Relaxed structures: Rb2LiCrBr6

In Rb2LiCrBr6, one Rb atom in 6 was replaced by Na, K or Ba. All runs used one cell of 30 atoms, in which the atoms and the lattice relaxed.

Rb2LiCrBr6 (P-3m1), spin-polarized, relaxed in r2SCAN:
{"group": "P-3m1", "cell": {"a": 7.4, "c": 6.402}, "sites": [["Br", "6i", 0.16, 0.32, 0.2696], ["Cr", "1b", 0, 0, 0.5], ["Li", "1a", 0, 0, 0], ["Rb", "2d", "1/3", "2/3", 0.7228]]}

Rb2LiCrBr6 (P-3m1), spin-polarized, relaxed in PBEsol:
{"group": "P-3m1", "cell": {"a": 7.289, "c": 6.333}, "sites": [["Br", "6i", 0.1605, 0.3211, 0.7298], ["Cr", "1b", 0, 0, 0.5], ["Li", "1a", 0, 0, 0], ["Rb", "2d", "1/3", "2/3", 0.2817]]}

Rb2LiCrBr6 (P-3m1), spin-polarized, relaxed in r2SCAN+rVV10:
{"group": "P-3m1", "cell": {"a": 7.287, "c": 6.279}, "sites": [["Br", "6i", 0.1625, 0.3249, 0.2674], ["Cr", "1b", 0, 0, 0.5], ["Li", "1a", 0, 0, 0], ["Rb", "2d", "1/3", "2/3", 0.7353]]}

Rb2LiCrBr6 (P-3m1), spin-polarized, relaxed in r2SCANh:
{"group": "P-3m1", "cell": {"a": 7.396, "c": 6.4}, "sites": [["Br", "6i", 0.1598, 0.3196, 0.7303], ["Cr", "1b", 0, 0, 0.5], ["Li", "1a", 0, 0, 0], ["Rb", "2d", "1/3", "2/3", 0.2776]]}

Na substituting for Rb in Rb2LiCrBr6 (P-3m1), 1 in 6, spin-polarized, relaxed in r2SCAN:
{"group": "R3", "cell": {"a": 12.783, "c": 19.251}, "sites": [["Br", "9b", 0, 0.4913, 0.7544], ["Br", "9b", 0.0002, 0.1713, 0.9089], ["Br", "9b", 0.0025, 0.1752, 0.5737], ["Br", "9b", 0.0025, 0.4962, 0.4222], ["Br", "9b", 0.1594, 0.4919, 0.9087], ["Br", "9b", 0.1638, 0.3384, 0.4218], ["Cr", "9b", 0.0016, 0.3349, 0.4978], ["Li", "9b", 0.0061, 0.3381, 0.3324], ["Na", "3a", 0, 0, 0.8019], ["Rb", "3a", 0, 0, 0.0925], ["Rb", "3a", 0, 0, 0.4239], ["Rb", "9b", 0.0045, 0.6696, 0.2406]]}

Na substituting for Rb in Rb2LiCrBr6 (P-3m1), 1 in 6, spin-polarized, relaxed in PBEsol:
{"group": "R3", "cell": {"a": 12.584, "c": 19.037}, "sites": [["Br", "9b", 0.0003, 0.4919, 0.088], ["Br", "9b", 0.0021, 0.1742, 0.9072], ["Br", "9b", 0.0037, 0.4976, 0.756], ["Br", "9b", 0.1601, 0.4924, 0.242], ["Br", "9b", 0.1627, 0.4957, 0.9091], ["Br", "9b", 0.1646, 0.3385, 0.7556], ["Cr", "9b", 0.0018, 0.335, 0.8315], ["Li", "9b", 0.0052, 0.3377, 0.6659], ["Na", "3a", 0, 0, 0.1317], ["Rb", "3a", 0, 0, 0.4271], ["Rb", "3a", 0, 0, 0.7588], ["Rb", "9b", 0.0042, 0.6695, 0.5723]]}

Na substituting for Rb in Rb2LiCrBr6 (P-3m1), 1 in 6, spin-polarized, relaxed in r2SCAN+rVV10:
{"group": "R3", "cell": {"a": 12.592, "c": 18.894}, "sites": [["Br", "9b", 0.0006, 0.1698, 0.2434], ["Br", "9b", 0.0023, 0.1724, 0.9077], ["Br", "9b", 0.0026, 0.4986, 0.7549], ["Br", "9b", 0.1607, 0.3337, 0.4202], ["Br", "9b", 0.1618, 0.495, 0.2428], ["Br", "9b", 0.1666, 0.3395, 0.7545], ["Cr", "9b", 0, 0.3321, 0.1647], ["Li", "9b", 0.0056, 0.3378, 0.6656], ["Na", "3a", 0, 0, 0.1295], ["Rb", "3a", 0, 0, 0.4217], ["Rb", "3a", 0, 0, 0.7531], ["Rb", "9b", 0.0039, 0.6692, 0.5781]]}

Na substituting for Rb in Rb2LiCrBr6 (P-3m1), 1 in 6, spin-polarized, relaxed in r2SCANh:
{"group": "R3", "cell": {"a": 12.776, "c": 19.249}, "sites": [["Br", "9b", 0.0003, 0.1715, 0.9088], ["Br", "9b", 0.0023, 0.496, 0.4222], ["Br", "9b", 0.0026, 0.1755, 0.5737], ["Br", "9b", 0.1578, 0.3334, 0.0877], ["Br", "9b", 0.1592, 0.4917, 0.9087], ["Br", "9b", 0.1636, 0.3384, 0.4218], ["Cr", "9b", 0, 0.3317, 0.8312], ["Li", "9b", 0.006, 0.3381, 0.3324], ["Na", "3a", 0, 0, 0.8022], ["Rb", "3a", 0, 0, 0.0927], ["Rb", "3a", 0, 0, 0.4242], ["Rb", "9b", 0.0046, 0.6697, 0.2403]]}

Na substituting for Rb in Rb2LiCrBr6 (P-3m1), 1 in 6, spin-polarized, relaxed in HSE06:
{"group": "R3", "cell": {"a": 12.929, "c": 19.504}, "sites": [["Br", "9b", 0, 0.1729, 0.241], ["Br", "9b", 0.0001, 0.4884, 0.0885], ["Br", "9b", 0.0024, 0.4936, 0.756], ["Br", "9b", 0.0031, 0.1786, 0.9068], ["Br", "9b", 0.1567, 0.4883, 0.2415], ["Br", "9b", 0.1609, 0.3378, 0.7556], ["Cr", "9b", 0, 0.3312, 0.1645], ["Li", "9b", 0.0064, 0.3382, 0.6661], ["Na", "3a", 0, 0, 0.14], ["Rb", "3a", 0, 0, 0.43], ["Rb", "3a", 0, 0, 0.7617], ["Rb", "9b", 0.0054, 0.6704, 0.5694]]}

K substituting for Rb in Rb2LiCrBr6 (P-3m1), 1 in 6, spin-polarized, relaxed in r2SCAN:
{"group": "R3", "cell": {"a": 12.792, "c": 19.217}, "sites": [["Br", "9b", 0.0001, 0.4922, 0.7558], ["Br", "9b", 0.001, 0.1738, 0.5756], ["Br", "9b", 0.0025, 0.4956, 0.4231], ["Br", "9b", 0.1599, 0.4927, 0.9096], ["Br", "9b", 0.161, 0.4939, 0.5769], ["Br", "9b", 0.1622, 0.3361, 0.4227], ["Cr", "9b", 0.0012, 0.3343, 0.4995], ["K", "3a", 0, 0, 0.771], ["Li", "9b", 0, 0.3313, 0.6663], ["Rb", "3a", 0, 0, 0.0921], ["Rb", "3a", 0, 0, 0.4248], ["Rb", "9b", 0.0015, 0.6677, 0.2411]]}

K substituting for Rb in Rb2LiCrBr6 (P-3m1), 1 in 6, spin-polarized, relaxed in PBEsol:
{"group": "R3", "cell": {"a": 12.6, "c": 19.012}, "sites": [["Br", "9b", 0.0002, 0.4928, 0.0894], ["Br", "9b", 0.0009, 0.1731, 0.9089], ["Br", "9b", 0.0025, 0.4961, 0.7567], ["Br", "9b", 0.1605, 0.4933, 0.2428], ["Br", "9b", 0.1615, 0.4944, 0.9101], ["Br", "9b", 0.1627, 0.336, 0.7563], ["Cr", "9b", 0.0011, 0.3343, 0.8329], ["K", "3a", 0, 0, 0.1043], ["Li", "9b", 0.0001, 0.3316, 0.9997], ["Rb", "3a", 0, 0, 0.4269], ["Rb", "3a", 0, 0, 0.7597], ["Rb", "9b", 0.0014, 0.6676, 0.5729]]}

K substituting for Rb in Rb2LiCrBr6 (P-3m1), 1 in 6, spin-polarized, relaxed in r2SCAN+rVV10:
{"group": "R3", "cell": {"a": 12.603, "c": 18.855}, "sites": [["Br", "9b", 0.0001, 0.4948, 0.7551], ["Br", "9b", 0.0009, 0.1713, 0.5765], ["Br", "9b", 0.0025, 0.4979, 0.4224], ["Br", "9b", 0.1624, 0.4953, 0.9104], ["Br", "9b", 0.1633, 0.4963, 0.5777], ["Br", "9b", 0.1645, 0.3361, 0.422], ["Cr", "9b", 0.001, 0.3342, 0.4995], ["K", "3a", 0, 0, 0.7655], ["Li", "9b", 0, 0.3316, 0.6663], ["Rb", "3a", 0, 0, 0.0879], ["Rb", "3a", 0, 0, 0.4208], ["Rb", "9b", 0.0012, 0.6674, 0.2453]]}

K substituting for Rb in Rb2LiCrBr6 (P-3m1), 1 in 6, spin-polarized, relaxed in r2SCANh:
{"group": "R3", "cell": {"a": 12.784, "c": 19.217}, "sites": [["Br", "9b", 0.0002, 0.492, 0.0891], ["Br", "9b", 0.001, 0.174, 0.9089], ["Br", "9b", 0.0025, 0.4954, 0.7565], ["Br", "9b", 0.1597, 0.4925, 0.2429], ["Br", "9b", 0.1609, 0.4937, 0.9102], ["Br", "9b", 0.162, 0.3361, 0.7561], ["Cr", "9b", 0.0011, 0.3343, 0.8328], ["K", "3a", 0, 0, 0.1045], ["Li", "9b", 0, 0.3313, 0.9997], ["Rb", "3a", 0, 0, 0.4256], ["Rb", "3a", 0, 0, 0.7584], ["Rb", "9b", 0.0016, 0.6677, 0.5742]]}

K substituting for Rb in Rb2LiCrBr6 (P-3m1), 1 in 6, spin-polarized, relaxed in HSE06:
{"group": "R3", "cell": {"a": 12.938, "c": 19.475}, "sites": [["Br", "9b", 0.0002, 0.4892, 0.7564], ["Br", "9b", 0.0012, 0.1767, 0.575], ["Br", "9b", 0.0027, 0.4932, 0.4238], ["Br", "9b", 0.1571, 0.4897, 0.909], ["Br", "9b", 0.1587, 0.4914, 0.5763], ["Br", "9b", 0.1597, 0.3362, 0.4233], ["Cr", "9b", 0.0014, 0.3346, 0.4995], ["K", "3a", 0, 0, 0.775], ["Li", "9b", 0.0002, 0.3313, 0.6664], ["Rb", "3a", 0, 0, 0.0963], ["Rb", "3a", 0, 0, 0.4291], ["Rb", "9b", 0.0019, 0.668, 0.2369]]}

Ba substituting for Rb in Rb2LiCrBr6 (P-3m1), 1 in 6, spin-polarized, relaxed in r2SCAN:
{"group": "R3", "cell": {"a": 12.766, "c": 19.151}, "sites": [["Ba", "3a", 0, 0, 0.7775], ["Br", "9b", 0.0004, 0.493, 0.7518], ["Br", "9b", 0.0035, 0.1732, 0.5761], ["Br", "9b", 0.014, 0.5043, 0.4229], ["Br", "9b", 0.1608, 0.4911, 0.9091], ["Br", "9b", 0.1674, 0.0047, 0.9126], ["Br", "9b", 0.1697, 0.343, 0.4216], ["Cr", "9b", 0.0035, 0.3352, 0.4992], ["Li", "9b", 0.0022, 0.3337, 0.3327], ["Rb", "3a", 0, 0, 0.0888], ["Rb", "3a", 0, 0, 0.4231], ["Rb", "9b", 0.0017, 0.6614, 0.911]]}

Ba substituting for Rb in Rb2LiCrBr6 (P-3m1), 1 in 6, spin-polarized, relaxed in PBEsol:
{"group": "R3", "cell": {"a": 12.548, "c": 18.906}, "sites": [["Ba", "3a", 0, 0, 0.776], ["Br", "9b", 0.001, 0.4921, 0.7533], ["Br", "9b", 0.0041, 0.1717, 0.5759], ["Br", "9b", 0.015, 0.5065, 0.4225], ["Br", "9b", 0.1623, 0.4917, 0.9095], ["Br", "9b", 0.1674, 0.0043, 0.9118], ["Br", "9b", 0.172, 0.3443, 0.4215], ["Cr", "9b", 0.0043, 0.3361, 0.4993], ["Li", "9b", 0.0046, 0.336, 0.3327], ["Rb", "3a", 0, 0, 0.0917], ["Rb", "3a", 0, 0, 0.4236], ["Rb", "9b", 0.0009, 0.6602, 0.9096]]}

Ba substituting for Rb in Rb2LiCrBr6 (P-3m1), 1 in 6, spin-polarized, relaxed in r2SCAN+rVV10:
{"group": "R3", "cell": {"a": 12.589, "c": 18.769}, "sites": [["Ba", "3a", 0, 0, 0.7695], ["Br", "9b", 0.0003, 0.4964, 0.7521], ["Br", "9b", 0.0023, 0.1693, 0.5781], ["Br", "9b", 0.0112, 0.5051, 0.4212], ["Br", "9b", 0.1633, 0.4944, 0.9102], ["Br", "9b", 0.1658, 0.0032, 0.9122], ["Br", "9b", 0.1694, 0.3406, 0.4213], ["Cr", "9b", 0.0018, 0.334, 0.4995], ["Li", "9b", 0.0012, 0.3335, 0.3327], ["Rb", "3a", 0, 0, 0.0867], ["Rb", "3a", 0, 0, 0.4203], ["Rb", "9b", 0.0012, 0.6632, 0.9139]]}

Ba substituting for Rb in Rb2LiCrBr6 (P-3m1), 1 in 6, spin-polarized, relaxed in r2SCANh:
{"group": "R3", "cell": {"a": 12.761, "c": 19.155}, "sites": [["Ba", "3a", 0, 0, 0.111], ["Br", "9b", 0.0004, 0.493, 0.0849], ["Br", "9b", 0.0039, 0.174, 0.9094], ["Br", "9b", 0.014, 0.504, 0.7564], ["Br", "9b", 0.1604, 0.4905, 0.2425], ["Br", "9b", 0.1668, 0.0048, 0.2459], ["Br", "9b", 0.1696, 0.3431, 0.7549], ["Cr", "9b", 0.0037, 0.3354, 0.8325], ["Li", "9b", 0.0018, 0.3334, 0.666], ["Rb", "3a", 0, 0, 0.4223], ["Rb", "3a", 0, 0, 0.7567], ["Rb", "9b", 0.0019, 0.6614, 0.2441]]}

Ba substituting for Rb in Rb2LiCrBr6 (P-3m1), 1 in 6, spin-polarized, relaxed in HSE06:
{"group": "R3", "cell": {"a": 12.888, "c": 19.431}, "sites": [["Ba", "3a", 0, 0, 0.1163], ["Br", "9b", 0.0011, 0.4887, 0.0851], ["Br", "9b", 0.0056, 0.1775, 0.9083], ["Br", "9b", 0.0178, 0.5049, 0.7574], ["Br", "9b", 0.158, 0.4861, 0.2419], ["Br", "9b", 0.1678, 0.0064, 0.2456], ["Br", "9b", 0.1698, 0.3451, 0.7552], ["Cr", "9b", 0.0062, 0.3375, 0.8324], ["Li", "9b", 0.0038, 0.3349, 0.6662], ["Rb", "3a", 0, 0, 0.4251], ["Rb", "3a", 0, 0, 0.7603], ["Rb", "9b", 0.0018, 0.6587, 0.2404]]}
